Relaxed crystal structures

VO2 (I4/m), relaxed in r2SCAN+U:
{"group": "I4/m", "cell": {"a": 10.056, "c": 2.852}, "sites": [["V", "8h", 0.3596, 0.1759, 0], ["O", "8h", 0.1558, 0.2048, 0], ["O", "8h", 0.5435, 0.1611, 0]]}

V2O5 (P21/m), relaxed in r2SCAN+U:
{"group": "P2_1/m", "cell": {"a": 13.124, "b": 3.567, "c": 10.138, "beta": 118.78}, "sites": [["V", "2e", 0.1145, 0.25, 0.1352], ["V", "2e", 0.8329, 0.25, 0.0805], ["V", "2e", 0.0529, 0.25, 0.4261], ["V", "2e", 0.5431, 0.25, 0.9141], ["O", "2e", 0.6868, 0.25, 0.9357], ["O", "2e", 0.9142, 0.25, 0.9269], ["O", "2e", 0.1427, 0.25, 0.9538], ["O", "2e", 0.2407, 0.25, 0.269], ["O", "2e", 0.0236, 0.25, 0.2301], ["O", "2e", 0.8249, 0.25, 0.2314], ["O", "2e", 0.9915, 0.25, 0.5722], ["O", "2e", 0.1877, 0.25, 0.5199], ["O", "2e", 0.458, 0.25, 0.7417], ["O", "2e", 0.449, 0.25, 0.0192]]}
